TaWV4 (Cmmm)

TaWV4 was built from TaWMo4 (Cmmm; itself a constructed crystal) by replacing Mo by V.

Method
Structure relaxed by PBEsol in a DFT program. Relaxed separately: the hybrid HSE06, the machine-learned potential PET-OMat-S and r2SCAN.

Computing times, on virtual CPUs of a shared Intel Xeon server
Method | k-points | One run
PBEsol | 9×9×8 | 75 s on 1 CPU
r2SCAN | 9×9×8 | 68 s on 1 CPU
HSE06 | 7×7×7 | 55 s on 4 CPUs
HSE12s | 7×7×7 | 68 s on 4 CPUs
PET-OMat-S | n/a | under 1 s on 1 CPU
One run is the wall time to compute the 6-atom cell from scratch, at fixed geometry with those k-points, plus any analysis of its bands, orbitals and charges, which differs between methods.

HSE06 tends to make a metal's bands too wide and its moments too large, so a GGA is often nearer to measurement. The density of states is a broadened average over interpolated bands, and can be 20% or more from the value at the Fermi level itself.

Structure
{"space_group": "Cmmm (No. 65)", "abc_angstrom": [4.324, 9.145, 4.293], "angles": [90, 90, 90], "sites": [["V", "4i", 0, 0.3281, 0], ["V", "4j", 0, 0.1718, 0.5], ["Ta", "2a", 0, 0, 0], ["W", "2c", 0, 0.5, 0.5]]}

Properties
Property | Method and value
Formation energy (eV/atom) | PBEsol gives −0.007, HSE06 gives −0.007, PET-OMat-S gives 0.003, r2SCAN gives −0.004
Volume per atom (Å³) | PBEsol gives 14.15, HSE06 gives 14.31, PET-OMat-S gives 14.67, r2SCAN gives 14.45
Bulk modulus (GPa) | PBEsol gives 216, PET-OMat-S gives 187, r2SCAN gives 213
Density of states at E_F (states/eV per atom) | PBEsol gives 1.37, HSE06 gives 1.03, r2SCAN gives 1.36
Shear modulus (GPa) | PBEsol gives 46, PET-OMat-S gives 23, r2SCAN gives 44
Debye temperature from elasticity (K) | PBEsol gives 283, PET-OMat-S gives 203, r2SCAN gives 277
Highest phonon at Γ (cm⁻¹) | PBEsol gives 249, PET-OMat-S gives 233, r2SCAN gives 252

It has no band gap in PBEsol, and the states at the Fermi level are mainly V d. It has none in HSE06 or HSE12s either.

Stability
At 0 K, PBEsol finds no imaginary vibration at the zone centre.